Relaxed surfaces of NbAl (Cmmm)

Miller indices refer to the conventional cell with roughly a = 3.8 Å, b = 4.2 Å, c = 4.2 Å. A slab's termination, or an adsorbate's site, needn't be the most stable one. Unless it was free, the lattice is the bulk crystal's, which may come from another functional.

A (111) slab (4 Al and 4 Nb atoms), relaxed in RPBE:
8
Lattice="2.8414 0 0 0.3576 5.123 0 0 0 21.8413" pbc="T T F"
Al 1.535 2.502 7.266
Nb 0.367 5.056 7.496
Al 1.239 1.019 9.735
Nb 2.801 3.581 9.73
Nb 2.524 2.012 12.111
Al 1.245 4.574 12.107
Nb 2.117 0.537 14.346
Al 0.949 3.091 14.576

A (111) slab with Cl added as an adsorbate (12 Al, 1 Cl and 12 Nb atoms), relaxed in RPBE with the first 12 atoms held:
25
Lattice="3.199 5.123 0 -5.3253 5.123 0 0 0 21.8413" pbc="T T F"
Al -1.306 2.502 6.016
Al 1.535 2.502 6.016
Al -0.949 7.625 6.016
Nb -2.474 5.056 6.246
Nb 0.367 5.056 6.246
Nb -2.117 10.179 6.246
Nb -2.882 3.581 8.48
Nb -0.04 3.581 8.48
Al -4.087 6.142 8.485
Al -1.245 6.142 8.485
Al 1.596 6.142 8.485
Nb -2.524 8.704 8.48
Al -1.601 4.577 10.832
Al 1.251 4.593 10.818
Nb 0.032 7.134 10.848
Nb -0.318 2.013 10.9
Al -4.445 4.574 10.866
Nb -2.814 7.141 10.883
Nb -0.399 5.627 13.069
Nb 2.432 5.619 13.146
Al 0.984 3.178 13.208
Nb -3.207 5.591 13.154
Al -1.914 3.083 13.268
Al -1.509 8.184 13.271
Cl 0.75 1.353 15.123

A (111) slab with OH added as an adsorbate (12 Al, 1 H, 12 Nb and 1 O atoms), relaxed in RPBE with the first 12 atoms held:
26
Lattice="3.199 5.123 0 -5.3253 5.123 0 0 0 21.8413" pbc="T T F"
Al -1.306 2.502 6.016
Al 1.535 2.502 6.016
Al -0.949 7.625 6.016
Nb -2.474 5.056 6.246
Nb 0.367 5.056 6.246
Nb -2.117 10.179 6.246
Nb -2.882 3.581 8.48
Nb -0.04 3.581 8.48
Al -4.087 6.142 8.485
Al -1.245 6.142 8.485
Al 1.596 6.142 8.485
Nb -2.524 8.704 8.48
Al -4.432 4.577 10.828
Al -1.593 4.587 10.825
Nb -0.325 2.019 10.899
Al 1.238 4.573 10.858
Nb -2.805 7.14 10.857
Nb 0.039 7.134 10.897
Nb -3.224 5.61 13.075
Nb -0.379 5.609 13.124
Nb 2.487 5.577 13.119
Al -1.86 3.15 13.261
Al 1.004 3.066 13.279
Al -1.546 8.199 13.273
O 1.2 6.713 14.493
H 1.306 6.768 15.457

A (111) slab with OH added as an adsorbate (12 Al, 1 H, 12 Nb and 1 O atoms), relaxed in RPBE with the first 12 atoms held:
26
Lattice="3.199 5.123 0 -5.3253 5.123 0 0 0 21.8413" pbc="T T F"
Al -1.306 2.502 6.016
Al 1.535 2.502 6.016
Al -0.949 7.625 6.016
Nb -2.474 5.056 6.246
Nb 0.367 5.056 6.246
Nb -2.117 10.179 6.246
Nb -2.882 3.581 8.48
Nb -0.04 3.581 8.48
Al -4.087 6.142 8.485
Al -1.245 6.142 8.485
Al 1.596 6.142 8.485
Nb -2.524 8.704 8.48
Al -1.601 4.573 10.845
Al 1.235 4.575 10.829
Nb -0.328 2.005 10.855
Al -4.443 4.567 10.856
Nb -2.808 7.147 10.869
Nb 0.03 7.135 10.885
Nb -0.328 5.529 13.109
Nb -3.176 5.583 13.122
Nb 2.475 5.563 13.081
Al -1.842 2.973 13.302
Al 0.918 2.967 13.297
Al -1.566 7.919 13.345
O -1.465 9.494 14.441
H -1.535 9.464 15.409

A (111) slab with OH added as an adsorbate (12 Al, 1 H, 12 Nb and 1 O atoms), relaxed in RPBE with the first 12 atoms held:
26
Lattice="3.199 5.123 0 -5.3253 5.123 0 0 0 21.8413" pbc="T T F"
Al -1.306 2.502 6.016
Al 1.535 2.502 6.016
Al -0.949 7.625 6.016
Nb -2.474 5.056 6.246
Nb 0.367 5.056 6.246
Nb -2.117 10.179 6.246
Nb -2.882 3.581 8.48
Nb -0.04 3.581 8.48
Al -4.087 6.142 8.485
Al -1.245 6.142 8.485
Al 1.596 6.142 8.485
Nb -2.524 8.704 8.48
Nb -0.343 2.008 10.834
Al 1.244 4.581 10.83
Nb 0.011 7.108 10.831
Al -4.411 4.586 10.876
Al -1.612 4.581 10.865
Nb -2.82 7.157 10.894
Nb 2.478 5.639 13.055
Nb -0.399 5.678 13.091
Al 0.928 3.141 13.208
Al -1.491 8.226 13.222
Al -1.911 3.035 13.258
Nb -3.2 5.65 13.539
O -3.175 5.888 15.45
H -2.882 6.561 16.081
